Relaxed structures from a DFT study of these cases:
- Ru in place of one Si atom in the top plane of the Si-terminated ZrSi2(021) surface; axes c < a < b
- Ru in place of one Si atom 0.4 Å below the Si-terminated ZrSi2(021) surface; axes c < a < b
- Ru in place of one Si atom 5.3 Å below the Si-terminated ZrSi2(021) surface; axes c < a < b
- Ru in place of one Si atom 5.6 Å below the Si-terminated ZrSi2(021) surface; axes c < a < b

They can include metastable forms, forms that only their symmetry keeps from distorting, and reference structures, such as a clean host or a free molecule. Many lattices were held, and may come from another functional. Learned potentials proposed many of the starting structures, and made any amorphous part.

A slab (1 Ru, 31 Si and 16 Zr atoms), relaxed in rev-vdW-DF2 with the first 16 atoms held:
48
Lattice="8.4584 0 0 -1.6152 7.2137 0 0 0 25.7" pbc="T T F"
Si 7.926 1.775 5.5
Si 7.119 5.381 5.5
Si 4.59 1.028 5.852
Si 3.782 4.634 5.852
Zr 1.922 0.43 6.544
Zr 1.115 4.037 6.544
Zr 6.049 3.248 6.8
Zr 5.241 6.855 6.8
Si 3.381 2.651 7.493
Si 2.574 6.258 7.493
Si 0.045 1.904 7.844
Si -0.763 5.511 7.844
Si 6.331 1.417 8.789
Si 5.524 5.024 8.789
Si 2.995 0.67 9.141
Si 2.187 4.277 9.141
Zr 0.329 0.074 9.842
Zr -0.48 3.681 9.839
Zr 4.46 2.894 10.14
Zr 3.653 6.499 10.141
Si 1.799 2.299 10.8
Si 0.991 5.905 10.798
Si 6.893 1.547 11.13
Si 6.09 5.152 11.13
Si 4.746 1.066 12.126
Si 3.946 4.672 12.134
Si 1.399 0.316 12.458
Si 0.588 3.922 12.454
Zr 6.388 3.332 13.112
Zr 5.577 6.93 13.103
Zr 2.866 2.543 13.434
Zr 2.062 6.144 13.432
Si 0.194 1.943 14.094
Si -0.606 5.551 14.086
Si 5.39 1.213 14.461
Si 4.58 4.815 14.492
Si 3.258 0.736 15.435
Si 2.407 4.329 15.438
Si 7.422 3.563 15.835
Si 6.587 7.161 15.778
Zr 4.728 2.934 16.448
Zr 3.898 6.581 16.447
Zr 1.325 2.13 16.68
Zr 0.486 5.859 16.672
Si 7.097 1.584 17.321
Si 6.312 5.217 17.32
Ru 3.44 0.788 17.763
Si 2.607 4.374 17.802

A slab (1 Ru, 31 Si and 16 Zr atoms), relaxed in rev-vdW-DF2 with the first 16 atoms held:
48
Lattice="8.4584 0 0 -1.6152 7.2137 0 0 0 25.7" pbc="T T F"
Si 7.926 1.775 5.5
Si 7.119 5.381 5.5
Si 4.59 1.028 5.852
Si 3.782 4.634 5.852
Zr 1.922 0.43 6.544
Zr 1.115 4.037 6.544
Zr 6.049 3.248 6.8
Zr 5.241 6.855 6.8
Si 3.381 2.651 7.493
Si 2.574 6.258 7.493
Si 0.045 1.904 7.844
Si -0.763 5.511 7.844
Si 6.331 1.417 8.789
Si 5.524 5.024 8.789
Si 2.995 0.67 9.141
Si 2.187 4.277 9.141
Zr 0.323 0.068 9.845
Zr -0.488 3.684 9.843
Zr 4.462 2.9 10.136
Zr 3.657 6.495 10.133
Si 1.798 2.3 10.791
Si 0.997 5.906 10.776
Si 6.104 5.157 11.143
Si 6.912 1.549 11.153
Si 4.752 1.058 12.094
Si 3.985 4.688 12.144
Si 1.386 0.288 12.471
Si 0.563 3.946 12.467
Zr 6.365 3.325 13.134
Zr 5.568 6.927 13.132
Zr 2.878 2.545 13.397
Zr 2.051 6.141 13.403
Si 0.305 1.966 13.929
Si -0.626 5.538 14.173
Si 5.157 1.147 14.423
Si 4.559 4.817 14.523
Si 3.079 0.692 15.417
Si 2.346 4.313 15.391
Ru 7.13 1.594 15.526
Si 7.379 3.787 16.069
Si 6.675 6.933 16.081
Zr 4.668 2.952 16.452
Zr 3.875 6.534 16.479
Zr 1.274 2.191 16.647
Zr 0.529 5.795 16.756
Si 6.173 5.167 17.578
Si 3.49 0.814 17.744
Si 2.631 4.34 17.735

A slab (1 Ru, 31 Si and 16 Zr atoms), relaxed in rev-vdW-DF2 with the first 16 atoms held:
48
Lattice="8.4584 0 0 -1.6152 7.2137 0 0 0 25.7" pbc="T T F"
Si 7.926 1.775 5.5
Si 7.119 5.381 5.5
Si 4.59 1.028 5.852
Si 3.782 4.634 5.852
Zr 1.922 0.43 6.544
Zr 1.115 4.037 6.544
Zr 6.049 3.248 6.8
Zr 5.241 6.855 6.8
Si 3.381 2.651 7.493
Si 2.574 6.258 7.493
Si 0.045 1.904 7.844
Si -0.763 5.511 7.844
Si 6.331 1.417 8.789
Si 5.524 5.024 8.789
Si 2.995 0.67 9.141
Si 2.187 4.277 9.141
Zr 0.343 0.076 9.823
Zr -0.5 3.676 9.816
Zr 4.468 2.892 10.132
Zr 3.656 6.502 10.125
Si 1.814 2.306 10.741
Si 1.005 5.903 10.741
Si 6.102 5.194 11.148
Si 6.905 1.512 11.154
Si 4.708 1.043 12.14
Si 3.925 4.683 12.113
Si 0.596 3.93 12.351
Zr 6.261 3.305 13.078
Zr 5.517 6.91 13.173
Zr 2.829 2.553 13.389
Zr 2.036 6.12 13.4
Si 0.05 2.178 13.959
Si -0.643 5.27 13.971
Ru 1.232 0.279 14.34
Si 5.375 1.204 14.517
Si 4.479 4.794 14.498
Si 2.258 4.288 15.37
Si 3.242 0.742 15.455
Si 7.34 3.547 15.777
Si 6.389 7.107 15.994
Zr 4.627 2.941 16.484
Zr 3.779 6.514 16.477
Zr 1.191 2.132 16.669
Zr 0.385 5.801 16.676
Si 7.048 1.634 17.375
Si 6.28 5.136 17.389
Si 2.502 4.34 17.705
Si 3.353 0.758 17.786

A slab (1 Ru, 31 Si and 16 Zr atoms), relaxed in rev-vdW-DF2 with the first 16 atoms held:
48
Lattice="8.4584 0 0 -1.6152 7.2137 0 0 0 25.7" pbc="T T F"
Si 7.926 1.775 5.5
Si 7.119 5.381 5.5
Si 4.59 1.028 5.852
Si 3.782 4.634 5.852
Zr 1.922 0.43 6.544
Zr 1.115 4.037 6.544
Zr 6.049 3.248 6.8
Zr 5.241 6.855 6.8
Si 3.381 2.651 7.493
Si 2.574 6.258 7.493
Si 0.045 1.904 7.844
Si -0.763 5.511 7.844
Si 6.331 1.417 8.789
Si 5.524 5.024 8.789
Si 2.995 0.67 9.141
Si 2.187 4.277 9.141
Zr 0.32 0.075 9.825
Zr -0.509 3.672 9.839
Zr 4.49 2.917 10.138
Zr 3.637 6.503 10.146
Si 1.953 2.282 10.639
Si 0.984 5.866 10.78
Si 6.748 1.479 11.136
Si 6.098 5.195 11.196
Si 4.617 1.072 12.162
Ru 0.338 1.849 12.221
Si 3.898 4.692 12.169
Si 0.434 4.175 12.488
Zr 6.263 3.315 13.176
Zr 5.438 6.915 13.226
Zr 2.756 2.6 13.448
Zr 1.954 6.164 13.479
Si -0.748 5.51 14.177
Si 0.092 1.807 14.486
Si 5.253 1.215 14.565
Si 4.423 4.796 14.565
Si 3.023 0.762 15.438
Si 2.233 4.311 15.465
Si 7.303 3.58 15.843
Si 6.422 7.159 16.005
Zr 4.56 2.956 16.543
Zr 3.737 6.558 16.509
Zr 0.336 5.801 16.755
Zr 1.127 2.201 16.896
Si 6.207 5.144 17.436
Si 6.933 1.636 17.467
Si 3.3 0.766 17.785
Si 2.501 4.417 17.81

A slab (1 Ru, 31 Si and 16 Zr atoms), relaxed in rev-vdW-DF2 with the first 16 atoms held:
48
Lattice="8.4584 0 0 -1.6152 7.2137 0 0 0 25.7" pbc="T T F"
Si 7.926 1.775 5.5
Si 7.119 5.381 5.5
Si 4.59 1.028 5.852
Si 3.782 4.634 5.852
Zr 1.922 0.43 6.544
Zr 1.115 4.037 6.544
Zr 6.049 3.248 6.8
Zr 5.241 6.855 6.8
Si 3.381 2.651 7.493
Si 2.574 6.258 7.493
Si 0.045 1.904 7.844
Si -0.763 5.511 7.844
Si 6.331 1.417 8.789
Si 5.524 5.024 8.789
Si 2.995 0.67 9.141
Si 2.187 4.277 9.141
Zr 0.312 0.092 9.917
Zr -0.567 3.642 9.861
Zr 4.451 2.927 10.134
Zr 3.664 6.464 10.135
Si 1.679 2.512 10.853
Si 0.982 5.646 10.855
Si 6.642 1.477 11.179
Si 6.024 5.151 11.178
Ru 3.008 0.668 11.447
Si 3.826 4.642 12.184
Si 0.414 3.869 12.538
Si 1.097 0.262 12.716
Zr 6.206 3.289 13.178
Zr 5.39 6.885 13.195
Zr 2.684 2.554 13.552
Zr 1.898 6.047 13.552
Si 0.004 1.912 14.191
Si -0.798 5.493 14.176
Si 5.025 1.131 14.348
Si 4.407 4.771 14.588
Si 3.016 0.675 15.496
Si 2.246 4.29 15.531
Si 7.217 3.508 15.911
Si 6.426 7.131 15.888
Zr 4.54 2.878 16.524
Zr 3.72 6.547 16.526
Zr 1.103 2.144 16.766
Zr 0.286 5.736 16.756
Si 6.935 1.552 17.377
Si 6.123 5.164 17.387
Si 3.232 0.718 17.84
Si 2.457 4.34 17.852

A slab (1 Ru, 31 Si and 16 Zr atoms), relaxed in rev-vdW-DF2 with the first 16 atoms held:
48
Lattice="8.4584 0 0 -1.6152 7.2137 0 0 0 25.7" pbc="T T F"
Si 7.926 1.775 5.5
Si 7.119 5.381 5.5
Si 4.59 1.028 5.852
Si 3.782 4.634 5.852
Zr 1.922 0.43 6.544
Zr 1.115 4.037 6.544
Zr 6.049 3.248 6.8
Zr 5.241 6.855 6.8
Si 3.381 2.651 7.493
Si 2.574 6.258 7.493
Si 0.045 1.904 7.844
Si -0.763 5.511 7.844
Si 6.331 1.417 8.789
Si 5.524 5.024 8.789
Si 2.995 0.67 9.141
Si 2.187 4.277 9.141
Zr 0.283 0.084 9.861
Zr -0.522 3.645 9.862
Zr 4.458 2.96 10.098
Zr 3.676 6.442 10.097
Si 1.813 2.26 10.822
Si 0.982 5.949 10.821
Si 6.591 1.477 11.158
Si 6.07 5.15 11.151
Ru 4.114 0.929 11.863
Si 3.93 4.672 12.17
Si 1.367 0.315 12.471
Si 0.511 3.893 12.485
Zr 6.292 3.295 13.118
Zr 5.478 6.919 13.127
Zr 2.766 2.601 13.523
Zr 1.983 6.045 13.518
Si 0.127 1.921 14.105
Si -0.683 5.541 14.098
Si 5.093 1.142 14.251
Si 4.511 4.799 14.536
Si 3.113 0.698 15.474
Si 2.338 4.319 15.516
Si 7.332 3.542 15.808
Si 6.532 7.151 15.79
Zr 3.821 6.578 16.445
Zr 4.637 2.905 16.455
Zr 1.191 2.167 16.71
Zr 0.373 5.765 16.699
Si 7.037 1.576 17.278
Si 6.223 5.188 17.304
Si 3.354 0.748 17.798
Si 2.574 4.374 17.826
